Relaxed structures from a DFT study of the reaction Si-H* + SiMe3(OEt) → Si-SiMe3* + EtOH (ligand exchange on a hydrogen-ended surface) on Si(100)-(2×1), with one H on each dimer atom

They can include metastable forms and reference structures, such as a clean host or a free molecule. Learned potentials proposed many of the starting structures, and made any amorphous part.

A slab (C5H38OSi57), relaxed in r2SCAN+rVV10 with the first 32 atoms held:
101
Lattice="10.8715 0 0 0 10.8715 0 0 0 27.5" pbc="T T F"
H 0.806 0.806 6.005
H 6.239 0.804 6
H 1.912 1.912 6.005
H 7.35 1.914 6
H 3.524 3.524 6.005
H 8.957 3.522 6
H 4.63 4.63 6.005
H 10.068 4.632 6
H 0.804 6.239 6
H 6.242 6.242 6.005
H 7.348 7.348 6.005
H 1.914 7.35 6
H 3.522 8.957 6
H 8.959 8.959 6.005
H 4.632 10.068 6
H 10.066 10.066 6.005
Si 0 0 6.928
Si 5.436 0 6.928
Si 2.718 2.718 6.928
Si 8.154 2.718 6.928
Si 0 5.436 6.928
Si 5.436 5.436 6.928
Si 2.718 8.154 6.928
Si 8.154 8.154 6.928
Si 4.077 1.359 8.287
Si 9.513 1.359 8.287
Si 1.359 4.077 8.287
Si 6.795 4.077 8.287
Si 4.077 6.795 8.287
Si 9.513 6.795 8.287
Si 1.359 9.513 8.287
Si 6.795 9.513 8.287
Si 8.129 0.024 9.643
Si 5.459 2.693 9.642
Si 10.849 2.741 9.644
Si 8.177 5.413 9.643
Si 2.695 5.458 9.643
Si 0.022 8.131 9.643
Si 5.413 8.177 9.644
Si 2.742 10.848 9.643
Si 1.361 1.359 10.917
Si 4.078 4.074 10.916
Si 6.795 6.795 10.918
Si 9.51 9.514 10.916
Si 6.793 1.358 11.085
Si 9.512 4.078 11.084
Si 1.358 6.796 11.082
Si 4.077 9.514 11.086
Si 0 0.001 12.228
Si 2.722 2.716 12.236
Si 5.438 5.431 12.231
Si 8.151 8.157 12.235
Si 5.435 0 12.49
Si 8.153 2.718 12.483
Si 0.001 5.438 12.483
Si 2.716 8.154 12.483
Si 9.589 1.283 13.718
Si 4 1.433 13.735
Si 1.436 4.002 13.722
Si 6.72 4.152 13.728
Si 4.152 6.715 13.717
Si 9.438 6.875 13.723
Si 6.872 9.439 13.733
Si 1.279 9.59 13.722
Si 2.2 0.509 14.943
Si 0.504 2.214 14.936
Si 4.929 3.227 14.949
Si 3.225 4.93 14.943
Si 7.649 5.946 14.939
Si 5.941 7.639 14.936
Si 10.363 8.665 14.945
Si 8.664 10.372 14.945
H 2.551 0.132 16.342
H 0.136 2.595 16.331
H 5.309 2.858 16.346
H 2.848 5.312 16.337
H 8.028 5.588 16.337
H 5.552 7.984 16.333
H 10.742 8.285 16.339
H 8.3 10.773 16.333
H 5.542 10.641 16.708
H 8.145 2.566 16.934
H 7.857 8.69 17.681
C 5.159 10.592 17.731
H 4.443 9.768 17.777
H 4.602 0.641 17.921
C 8.293 2.843 17.982
H 8.102 3.913 18.086
H 9.334 2.647 18.242
H 6.325 2.238 18.598
C 7.446 8.749 18.692
O 7.678 0.664 18.764
H 6.783 7.892 18.831
C 7.371 2.047 18.876
Si 6.541 10.351 18.966
H 8.278 8.651 19.394
H 7.493 2.357 19.92
C 5.836 10.432 20.694
H 5.334 0.515 20.874
H 5.101 9.641 20.861
H 6.622 10.322 21.445

A slab (C5H38OSi57), relaxed in r2SCAN+rVV10 with the first 32 atoms held:
101
Lattice="10.8715 0 0 0 10.8715 0 0 0 27.5" pbc="T T F"
H 0.806 0.806 6.005
H 6.239 0.804 6
H 1.912 1.912 6.005
H 7.35 1.914 6
H 3.524 3.524 6.005
H 8.957 3.522 6
H 4.63 4.63 6.005
H 10.068 4.632 6
H 0.804 6.239 6
H 6.242 6.242 6.005
H 7.348 7.348 6.005
H 1.914 7.35 6
H 3.522 8.957 6
H 8.959 8.959 6.005
H 4.632 10.068 6
H 10.066 10.066 6.005
Si 0 0 6.928
Si 5.436 0 6.928
Si 2.718 2.718 6.928
Si 8.154 2.718 6.928
Si 0 5.436 6.928
Si 5.436 5.436 6.928
Si 2.718 8.154 6.928
Si 8.154 8.154 6.928
Si 4.077 1.359 8.287
Si 9.513 1.359 8.287
Si 1.359 4.077 8.287
Si 6.795 4.077 8.287
Si 4.077 6.795 8.287
Si 9.513 6.795 8.287
Si 1.359 9.513 8.287
Si 6.795 9.513 8.287
Si 8.13 0.025 9.644
Si 5.46 2.695 9.643
Si 10.848 2.741 9.643
Si 8.177 5.41 9.642
Si 2.695 5.459 9.644
Si 0.023 8.132 9.644
Si 5.412 8.176 9.643
Si 2.74 10.848 9.643
Si 1.358 1.358 10.917
Si 4.08 4.077 10.918
Si 6.794 6.791 10.914
Si 9.513 9.515 10.919
Si 6.795 1.361 11.086
Si 9.51 4.074 11.084
Si 1.359 6.796 11.083
Si 4.076 9.513 11.082
Si 10.87 0.004 12.238
Si 2.72 2.716 12.229
Si 5.438 5.435 12.237
Si 8.152 8.15 12.225
Si 5.434 0.001 12.482
Si 8.153 2.719 12.493
Si 10.87 5.436 12.479
Si 2.718 8.156 12.484
Si 9.587 1.284 13.737
Si 3.999 1.435 13.726
Si 1.437 4.002 13.714
Si 6.719 4.155 13.737
Si 4.155 6.722 13.725
Si 9.434 6.87 13.718
Si 6.87 9.432 13.713
Si 1.283 9.591 13.727
Si 2.21 0.508 14.949
Si 0.513 2.219 14.942
Si 4.919 3.229 14.943
Si 3.22 4.933 14.938
Si 7.648 5.951 14.947
Si 5.943 7.651 14.944
Si 10.365 8.655 14.938
Si 8.658 10.35 14.934
H 2.584 0.133 16.346
H 0.159 2.623 16.335
H 5.275 2.851 16.341
H 2.839 5.307 16.333
H 8.036 5.59 16.342
H 5.565 8.036 16.337
H 10.74 8.272 16.332
H 8.26 10.689 16.327
H 8.118 2.361 16.648
H 5.98 0.202 17.266
H 10.166 0.759 17.55
C 8.051 2.693 17.688
H 7.309 3.495 17.728
H 9.015 3.129 17.962
C 5.944 0.526 18.309
H 10.418 10.068 18.328
H 5.107 1.22 18.416
C 10.048 0.212 18.496
O 8.675 0.096 18.823
Si 7.55 1.308 18.843
H 5.73 10.518 18.922
H 1.045 0.885 19.324
C 10.856 0.889 19.585
H 10.546 1.928 19.719
H 10.729 0.368 20.535
C 7.368 1.982 20.574
H 6.575 2.733 20.623
H 8.29 2.45 20.926
H 7.114 1.183 21.275

A slab (C5H38OSi57), relaxed in r2SCAN+rVV10 with the first 32 atoms held:
101
Lattice="10.8715 0 0 0 10.8715 0 0 0 27.5" pbc="T T F"
H 0.806 0.806 6.005
H 6.239 0.804 6
H 1.912 1.912 6.005
H 7.35 1.914 6
H 3.524 3.524 6.005
H 8.957 3.522 6
H 4.63 4.63 6.005
H 10.068 4.632 6
H 0.804 6.239 6
H 6.242 6.242 6.005
H 7.348 7.348 6.005
H 1.914 7.35 6
H 3.522 8.957 6
H 8.959 8.959 6.005
H 4.632 10.068 6
H 10.066 10.066 6.005
Si 0 0 6.928
Si 5.436 0 6.928
Si 2.718 2.718 6.928
Si 8.154 2.718 6.928
Si 0 5.436 6.928
Si 5.436 5.436 6.928
Si 2.718 8.154 6.928
Si 8.154 8.154 6.928
Si 4.077 1.359 8.287
Si 9.513 1.359 8.287
Si 1.359 4.077 8.287
Si 6.795 4.077 8.287
Si 4.077 6.795 8.287
Si 9.513 6.795 8.287
Si 1.359 9.513 8.287
Si 6.795 9.513 8.287
Si 8.131 0.024 9.644
Si 5.46 2.695 9.643
Si 10.848 2.741 9.643
Si 8.177 5.411 9.642
Si 2.695 5.46 9.644
Si 0.024 8.131 9.644
Si 5.411 8.177 9.644
Si 2.741 10.848 9.642
Si 1.359 1.358 10.916
Si 4.079 4.078 10.917
Si 6.794 6.792 10.915
Si 9.514 9.514 10.918
Si 6.794 1.359 11.085
Si 9.512 4.077 11.084
Si 1.36 6.797 11.085
Si 4.074 9.512 11.084
Si 0.002 0.002 12.235
Si 2.719 2.718 12.229
Si 5.437 5.436 12.236
Si 8.152 8.151 12.226
Si 5.433 0 12.482
Si 8.154 2.719 12.486
Si 0 5.438 12.483
Si 2.717 8.156 12.491
Si 9.588 1.283 13.725
Si 3.997 1.435 13.723
Si 1.437 4.001 13.718
Si 6.719 4.152 13.73
Si 4.155 6.718 13.729
Si 9.435 6.874 13.72
Si 6.869 9.433 13.714
Si 1.28 9.593 13.735
Si 0.506 2.219 14.94
Si 4.928 3.221 14.944
Si 3.225 4.926 14.944
Si 7.649 5.945 14.943
Si 5.945 7.649 14.946
Si 10.354 8.664 14.945
Si 8.648 10.367 14.936
Si 2.21 0.514 14.952
H 2.594 0.143 16.346
H 0.128 2.623 16.326
H 5.302 2.835 16.336
H 2.843 5.3 16.338
H 8.038 5.572 16.336
H 5.572 8.03 16.341
H 10.726 8.279 16.34
H 8.244 10.757 16.316
H 8.049 2.683 16.986
H 10.673 10.787 17.434
C 8.193 2.572 18.07
H 8.241 9.044 18.243
H 9.229 2.871 18.283
O 7.98 1.207 18.397
C 10.726 0.261 18.47
H 0.323 1.247 18.467
H 7.35 4.502 18.524
H 6.198 3.159 18.613
C 7.226 3.459 18.823
H 0.525 10.456 19.007
Si 9.034 0.276 19.265
C 8.289 9.443 19.258
H 7.274 9.458 19.659
H 7.392 3.384 19.899
H 8.88 8.751 19.862
C 9.192 0.942 21.004
H 9.571 1.968 21.003
H 8.228 0.944 21.516
H 9.886 0.341 21.596

A slab (C5H38OSi57), relaxed in r2SCAN+rVV10 with the first 32 atoms held:
101
Lattice="10.8715 0 0 0 10.8715 0 0 0 27.5" pbc="T T F"
H 0.806 0.806 6.006
H 6.239 0.804 6
H 1.912 1.912 6.006
H 7.35 1.914 6
H 3.524 3.524 6.006
H 8.957 3.522 6
H 4.63 4.63 6.006
H 10.068 4.632 6
H 0.804 6.239 6
H 6.242 6.242 6.006
H 7.348 7.348 6.006
H 1.914 7.35 6
H 3.522 8.957 6
H 8.959 8.959 6.006
H 4.632 10.068 6
H 10.066 10.066 6.006
Si 0 0 6.928
Si 5.436 0 6.928
Si 2.718 2.718 6.928
Si 8.154 2.718 6.928
Si 0 5.436 6.928
Si 5.436 5.436 6.928
Si 2.718 8.154 6.928
Si 8.154 8.154 6.928
Si 4.077 1.359 8.287
Si 9.513 1.359 8.287
Si 1.359 4.077 8.287
Si 6.795 4.077 8.287
Si 4.077 6.795 8.287
Si 9.513 6.795 8.287
Si 1.359 9.513 8.287
Si 6.795 9.513 8.287
Si 8.129 0.024 9.643
Si 5.459 2.693 9.642
Si 10.849 2.742 9.644
Si 8.177 5.414 9.643
Si 2.695 5.459 9.644
Si 0.022 8.131 9.643
Si 5.413 8.178 9.645
Si 2.742 10.849 9.644
Si 1.362 1.36 10.918
Si 4.078 4.074 10.916
Si 6.795 6.796 10.919
Si 9.51 9.514 10.916
Si 6.792 1.358 11.086
Si 9.512 4.078 11.084
Si 1.359 6.796 11.082
Si 4.078 9.514 11.086
Si 0 0.001 12.228
Si 2.722 2.716 12.237
Si 5.438 5.431 12.23
Si 8.151 8.157 12.236
Si 5.435 0.001 12.492
Si 8.152 2.718 12.482
Si 0.001 5.438 12.483
Si 2.716 8.155 12.483
Si 9.589 1.284 13.717
Si 4 1.434 13.738
Si 1.436 4.003 13.722
Si 6.72 4.152 13.728
Si 4.153 6.715 13.716
Si 9.439 6.875 13.723
Si 6.872 9.439 13.735
Si 1.279 9.59 13.722
Si 2.197 0.51 14.943
Si 0.502 2.216 14.936
Si 4.929 3.229 14.949
Si 3.225 4.931 14.942
Si 7.65 5.946 14.938
Si 5.941 7.637 14.936
Si 10.363 8.665 14.945
Si 8.666 10.372 14.944
H 2.542 0.133 16.342
H 0.134 2.596 16.331
H 5.31 2.865 16.347
H 2.848 5.313 16.337
H 8.028 5.587 16.336
H 5.552 7.978 16.333
H 10.743 8.286 16.339
H 8.306 10.774 16.334
H 5.612 10.642 16.627
H 8.122 2.564 16.945
C 5.189 10.618 17.636
H 7.906 8.71 17.714
H 4.45 9.814 17.666
H 4.651 0.684 17.792
C 8.279 2.841 17.991
H 8.09 3.911 18.096
H 9.322 2.645 18.242
H 6.316 2.243 18.627
C 7.42 8.752 18.691
O 7.667 0.665 18.784
H 6.74 7.9 18.762
C 7.364 2.049 18.895
Si 6.514 10.36 18.929
H 8.194 8.632 19.453
H 7.496 2.36 19.939
C 5.725 10.438 20.62
H 4.969 9.659 20.741
H 5.23 0.527 20.783
H 6.469 10.308 21.41

A slab (C3H32Si57), relaxed in r2SCAN+rVV10 with the first 32 atoms held:
92
Lattice="10.8715 0 0 0 10.8715 0 0 0 27.5" pbc="T T F"
H 0.806 0.806 6.005
H 6.239 0.804 6
H 1.912 1.912 6.005
H 7.35 1.914 6
H 3.524 3.524 6.005
H 8.957 3.522 6
H 4.63 4.63 6.005
H 10.068 4.632 6
H 0.804 6.239 6
H 6.242 6.242 6.005
H 7.348 7.348 6.005
H 1.914 7.35 6
H 3.522 8.957 6
H 8.959 8.959 6.005
H 4.632 10.068 6
H 10.066 10.066 6.005
Si 0 0 6.928
Si 5.436 0 6.928
Si 2.718 2.718 6.928
Si 8.154 2.718 6.928
Si 0 5.436 6.928
Si 5.436 5.436 6.928
Si 2.718 8.154 6.928
Si 8.154 8.154 6.928
Si 4.077 1.359 8.287
Si 9.513 1.359 8.287
Si 1.359 4.077 8.287
Si 6.795 4.077 8.287
Si 4.077 6.795 8.287
Si 9.513 6.795 8.287
Si 1.359 9.513 8.287
Si 6.795 9.513 8.287
Si 8.131 0.022 9.643
Si 5.463 2.69 9.641
Si 10.848 2.742 9.645
Si 8.177 5.413 9.643
Si 2.694 5.459 9.642
Si 0.021 8.133 9.643
Si 5.412 8.177 9.645
Si 2.741 10.849 9.643
Si 1.358 1.357 10.917
Si 4.08 4.073 10.908
Si 6.797 6.796 10.918
Si 9.511 9.514 10.921
Si 6.797 1.356 11.086
Si 9.51 4.078 11.087
Si 1.357 6.796 11.08
Si 4.076 9.515 11.087
Si 10.868 0.003 12.237
Si 2.723 2.717 12.224
Si 5.437 5.43 12.223
Si 8.151 8.158 12.239
Si 8.157 2.712 12.489
Si 10.868 5.444 12.483
Si 2.71 8.157 12.482
Si 5.442 10.868 12.49
Si 9.582 1.27 13.737
Si 4.004 1.436 13.722
Si 1.437 4.003 13.706
Si 6.717 4.15 13.721
Si 4.15 6.716 13.705
Si 9.437 6.882 13.731
Si 6.883 9.444 13.739
Si 1.271 9.588 13.731
Si 2.215 0.506 14.935
Si 0.521 2.212 14.923
Si 4.917 3.237 14.937
Si 3.217 4.937 14.929
Si 7.648 5.939 14.935
Si 5.941 7.632 14.923
Si 10.342 8.683 14.96
Si 8.631 10.395 15.017
H 2.588 0.138 16.335
H 0.206 2.613 16.325
H 5.277 2.878 16.34
H 2.838 5.316 16.323
H 8.015 5.565 16.335
H 5.539 7.944 16.325
H 10.746 8.28 16.341
H 5.506 0.322 16.521
H 7.859 2.653 16.479
Si 7.92 0.248 17.165
C 8.218 2.09 17.344
C 6.083 10.802 17.363
H 9.276 2.32 17.475
H 5.859 9.74 17.455
H 7.679 2.46 18.222
H 5.725 0.433 18.267
H 8.697 9.112 18.414
H 9.95 10.353 18.382
C 8.875 10.188 18.481
H 8.573 10.519 19.478

A slab (C3H32Si57), relaxed in r2SCAN+rVV10 with the first 32 atoms held:
92
Lattice="10.8715 0 0 0 10.8715 0 0 0 27.5" pbc="T T F"
H 0.806 0.806 6.005
H 6.239 0.804 6
H 1.912 1.912 6.005
H 7.35 1.914 6
H 3.524 3.524 6.005
H 8.957 3.522 6
H 4.63 4.63 6.005
H 10.068 4.632 6
H 0.804 6.239 6
H 6.242 6.242 6.005
H 7.348 7.348 6.005
H 1.914 7.35 6
H 3.522 8.957 6
H 8.959 8.959 6.005
H 4.632 10.068 6
H 10.066 10.066 6.005
Si 0 0 6.928
Si 5.436 0 6.928
Si 2.718 2.718 6.928
Si 8.154 2.718 6.928
Si 0 5.436 6.928
Si 5.436 5.436 6.928
Si 2.718 8.154 6.928
Si 8.154 8.154 6.928
Si 4.077 1.359 8.287
Si 9.513 1.359 8.287
Si 1.359 4.077 8.287
Si 6.795 4.077 8.287
Si 4.077 6.795 8.287
Si 9.513 6.795 8.287
Si 1.359 9.513 8.287
Si 6.795 9.513 8.287
Si 8.131 0.023 9.645
Si 5.463 2.691 9.642
Si 10.845 2.742 9.643
Si 8.175 5.414 9.645
Si 2.695 5.459 9.642
Si 0.02 8.132 9.643
Si 5.413 8.176 9.644
Si 2.744 10.848 9.642
Si 1.358 1.357 10.91
Si 4.081 4.076 10.91
Si 6.796 6.798 10.923
Si 9.51 9.513 10.922
Si 6.798 1.358 11.088
Si 9.505 4.073 11.085
Si 1.356 6.795 11.079
Si 4.082 9.516 11.085
Si 0.003 0.002 12.231
Si 2.717 2.718 12.217
Si 5.439 5.429 12.232
Si 8.147 8.163 12.246
Si 8.155 2.711 12.499
Si 10.861 5.439 12.476
Si 2.716 8.156 12.474
Si 5.446 10.87 12.493
Si 9.591 1.264 13.733
Si 3.998 1.436 13.711
Si 1.43 4.003 13.701
Si 6.712 4.148 13.739
Si 4.152 6.722 13.707
Si 9.43 6.872 13.726
Si 1.28 9.584 13.719
Si 6.886 9.451 13.758
Si 2.218 0.5 14.93
Si 0.526 2.208 14.923
Si 4.889 3.239 14.932
Si 3.203 4.947 14.922
Si 7.641 5.944 14.948
Si 5.933 7.644 14.938
Si 10.36 8.662 14.94
Si 8.664 10.38 15.017
H 2.597 0.133 16.329
H 0.209 2.598 16.329
H 5.198 2.869 16.344
H 2.824 5.319 16.318
H 8.017 5.575 16.346
H 5.522 7.983 16.332
H 10.771 8.255 16.317
H 7.318 2.427 16.468
H 8.993 2.618 16.982
Si 8.263 0.251 17.232
C 8.054 2.112 17.208
H 5.843 10.54 17.328
H 10.68 0.198 17.838
C 6.722 10.329 17.94
H 6.823 9.245 18.016
H 7.708 2.464 18.185
C 9.756 10.689 18.28
H 9.864 9.61 18.403
H 6.533 10.721 18.944
H 9.654 0.264 19.273

A slab (C3H32Si57), relaxed in r2SCAN+rVV10 with the first 32 atoms held:
92
Lattice="10.8715 0 0 0 10.8715 0 0 0 27.5" pbc="T T F"
H 0.806 0.806 6.005
H 6.239 0.804 6
H 1.912 1.912 6.005
H 7.35 1.914 6
H 3.524 3.524 6.005
H 8.957 3.522 6
H 4.63 4.63 6.005
H 10.068 4.632 6
H 0.804 6.239 6
H 6.242 6.242 6.005
H 7.348 7.348 6.005
H 1.914 7.35 6
H 3.522 8.957 6
H 8.959 8.959 6.005
H 4.632 10.068 6
H 10.066 10.066 6.005
Si 0 0 6.928
Si 5.436 0 6.928
Si 2.718 2.718 6.928
Si 8.154 2.718 6.928
Si 0 5.436 6.928
Si 5.436 5.436 6.928
Si 2.718 8.154 6.928
Si 8.154 8.154 6.928
Si 4.077 1.359 8.287
Si 9.513 1.359 8.287
Si 1.359 4.077 8.287
Si 6.795 4.077 8.287
Si 4.077 6.795 8.287
Si 9.513 6.795 8.287
Si 1.359 9.513 8.287
Si 6.795 9.513 8.287
Si 8.13 0.024 9.646
Si 5.463 2.691 9.642
Si 10.847 2.741 9.642
Si 8.177 5.409 9.644
Si 2.694 5.459 9.642
Si 0.019 8.135 9.643
Si 5.414 8.177 9.641
Si 2.741 10.85 9.645
Si 1.353 1.358 10.918
Si 4.079 4.073 10.909
Si 6.797 6.796 10.914
Si 9.511 9.516 10.925
Si 6.797 1.359 11.091
Si 9.507 4.066 11.086
Si 1.354 6.797 11.077
Si 4.087 9.519 11.082
Si 10.861 0.011 12.245
Si 2.722 2.714 12.224
Si 5.437 5.433 12.221
Si 8.15 8.153 12.238
Si 5.447 0 12.499
Si 8.155 2.708 12.505
Si 10.863 5.434 12.472
Si 2.719 8.162 12.465
Si 4.003 1.44 13.729
Si 1.432 4.001 13.699
Si 6.714 4.159 13.726
Si 4.147 6.722 13.696
Si 9.434 6.864 13.721
Si 6.891 9.44 13.745
Si 1.292 9.596 13.709
Si 9.577 1.265 13.77
Si 2.211 0.511 14.942
Si 0.516 2.223 14.936
Si 4.904 3.254 14.932
Si 3.204 4.949 14.918
Si 7.637 5.95 14.947
Si 5.924 7.647 14.925
Si 10.385 8.652 14.916
Si 8.669 10.34 15.026
H 2.585 0.13 16.338
H 0.185 2.649 16.327
H 5.244 2.92 16.344
H 2.826 5.329 16.312
H 8.008 5.572 16.344
H 5.494 8.008 16.309
H 10.811 8.254 16.293
H 5.791 0.151 17.1
H 6.708 1.642 17.324
Si 8.229 10.554 17.341
C 6.628 0.601 17.641
H 7.258 8.273 17.686
H 10.613 0.131 17.932
H 9.688 1.633 17.869
H 9.011 8.244 17.897
C 8.11 8.832 18.075
C 9.647 0.585 18.168
H 6.381 0.594 18.707
H 7.98 8.922 19.159
H 9.519 0.549 19.254

A slab (C3H32Si57), relaxed in r2SCAN+rVV10 with the first 32 atoms held:
92
Lattice="10.8715 0 0 0 10.8715 0 0 0 27.5" pbc="T T F"
H 0.806 0.806 6.006
H 6.239 0.804 6
H 1.912 1.912 6.006
H 7.35 1.914 6
H 3.524 3.524 6.006
H 8.957 3.522 6
H 4.63 4.63 6.006
H 10.068 4.632 6
H 0.804 6.239 6
H 6.242 6.242 6.006
H 7.348 7.348 6.006
H 1.914 7.35 6
H 3.522 8.957 6
H 8.959 8.959 6.006
H 4.632 10.068 6
H 10.066 10.066 6.006
Si 0 0 6.928
Si 5.436 0 6.928
Si 2.718 2.718 6.928
Si 8.154 2.718 6.928
Si 0 5.436 6.928
Si 5.436 5.436 6.928
Si 2.718 8.154 6.928
Si 8.154 8.154 6.928
Si 4.077 1.359 8.287
Si 9.513 1.359 8.287
Si 1.359 4.077 8.287
Si 6.795 4.077 8.287
Si 4.077 6.795 8.287
Si 9.513 6.795 8.287
Si 1.359 9.513 8.287
Si 6.795 9.513 8.287
Si 8.131 0.023 9.644
Si 5.463 2.691 9.641
Si 10.848 2.742 9.645
Si 8.177 5.413 9.643
Si 2.694 5.46 9.642
Si 0.021 8.133 9.643
Si 5.412 8.178 9.645
Si 2.741 10.849 9.644
Si 1.358 1.357 10.918
Si 4.08 4.074 10.908
Si 6.797 6.796 10.917
Si 9.512 9.514 10.921
Si 6.797 1.357 11.086
Si 9.51 4.078 11.087
Si 1.357 6.797 11.08
Si 4.076 9.516 11.087
Si 10.868 0.003 12.238
Si 2.723 2.717 12.223
Si 5.436 5.431 12.223
Si 8.151 8.158 12.238
Si 8.157 2.712 12.489
Si 10.868 5.444 12.482
Si 2.71 8.158 12.483
Si 5.442 10.868 12.49
Si 9.582 1.27 13.737
Si 4.004 1.437 13.721
Si 1.437 4.004 13.705
Si 6.717 4.15 13.72
Si 4.15 6.716 13.705
Si 9.437 6.883 13.731
Si 6.884 9.443 13.737
Si 1.271 9.589 13.731
Si 2.215 0.506 14.935
Si 0.521 2.213 14.923
Si 4.916 3.238 14.936
Si 3.217 4.938 14.928
Si 7.648 5.939 14.935
Si 5.942 7.632 14.923
Si 10.342 8.684 14.96
Si 8.631 10.395 15.016
H 2.588 0.139 16.335
H 0.207 2.614 16.325
H 5.276 2.88 16.34
H 2.838 5.316 16.323
H 8.015 5.566 16.334
H 5.541 7.945 16.325
H 10.745 8.28 16.341
H 5.501 0.316 16.471
H 7.848 2.651 16.484
Si 7.904 0.245 17.159
C 8.215 2.085 17.344
C 6.061 10.815 17.332
H 5.83 9.756 17.447
H 9.274 2.31 17.463
H 5.689 0.469 18.217
H 7.688 2.454 18.229
H 8.667 9.097 18.397
H 9.91 10.348 18.415
C 8.834 10.173 18.484
H 8.504 10.486 19.478

A slab (C3H32Si57), relaxed in r2SCAN+rVV10 with the first 32 atoms held:
92
Lattice="10.8715 0 0 0 10.8715 0 0 0 27.5" pbc="T T F"
H 0.806 0.806 6.005
H 6.239 0.804 6
H 1.912 1.912 6.005
H 7.35 1.914 6
H 3.524 3.524 6.005
H 8.957 3.522 6
H 4.63 4.63 6.005
H 10.068 4.632 6
H 0.804 6.239 6
H 6.242 6.242 6.005
H 7.348 7.348 6.005
H 1.914 7.35 6
H 3.522 8.957 6
H 8.959 8.959 6.005
H 4.632 10.068 6
H 10.066 10.066 6.005
Si 0 0 6.928
Si 5.436 0 6.928
Si 2.718 2.718 6.928
Si 8.154 2.718 6.928
Si 0 5.436 6.928
Si 5.436 5.436 6.928
Si 2.718 8.154 6.928
Si 8.154 8.154 6.928
Si 4.077 1.359 8.287
Si 9.513 1.359 8.287
Si 1.359 4.077 8.287
Si 6.795 4.077 8.287
Si 4.077 6.795 8.287
Si 9.513 6.795 8.287
Si 1.359 9.513 8.287
Si 6.795 9.513 8.287
Si 8.13 0.024 9.646
Si 5.463 2.692 9.643
Si 10.847 2.741 9.642
Si 8.177 5.409 9.644
Si 2.694 5.459 9.642
Si 0.019 8.135 9.643
Si 5.414 8.178 9.641
Si 2.741 10.85 9.645
Si 1.354 1.358 10.919
Si 4.079 4.074 10.91
Si 6.797 6.796 10.913
Si 9.51 9.516 10.925
Si 6.797 1.359 11.091
Si 9.507 4.067 11.086
Si 1.354 6.797 11.077
Si 4.087 9.52 11.082
Si 10.861 0.011 12.244
Si 2.723 2.714 12.225
Si 5.437 5.435 12.221
Si 8.151 8.153 12.237
Si 5.447 0 12.5
Si 8.154 2.708 12.505
Si 10.864 5.434 12.472
Si 2.719 8.163 12.465
Si 4.003 1.44 13.731
Si 1.431 4.001 13.7
Si 6.714 4.16 13.725
Si 4.147 6.724 13.697
Si 9.435 6.864 13.721
Si 6.892 9.439 13.745
Si 1.292 9.596 13.709
Si 9.577 1.265 13.77
Si 2.211 0.51 14.943
Si 0.516 2.222 14.937
Si 4.904 3.257 14.931
Si 3.203 4.951 14.917
Si 7.639 5.949 14.946
Si 5.925 7.646 14.926
Si 10.387 8.651 14.916
Si 8.669 10.339 15.026
H 2.584 0.128 16.339
H 0.185 2.645 16.329
H 5.243 2.93 16.344
H 2.826 5.33 16.312
H 8.01 5.569 16.343
H 5.501 8.007 16.313
H 10.813 8.252 16.292
H 5.742 0.021 17.079
H 6.586 1.56 17.256
Si 8.199 10.549 17.335
C 6.555 0.527 17.605
H 7.363 8.209 17.64
H 9.588 1.685 17.843
H 10.548 0.212 17.982
H 9.095 8.304 17.972
C 8.145 8.829 18.081
C 9.565 0.647 18.175
H 6.309 0.543 18.67
H 7.933 8.916 19.152
H 9.404 0.641 19.257
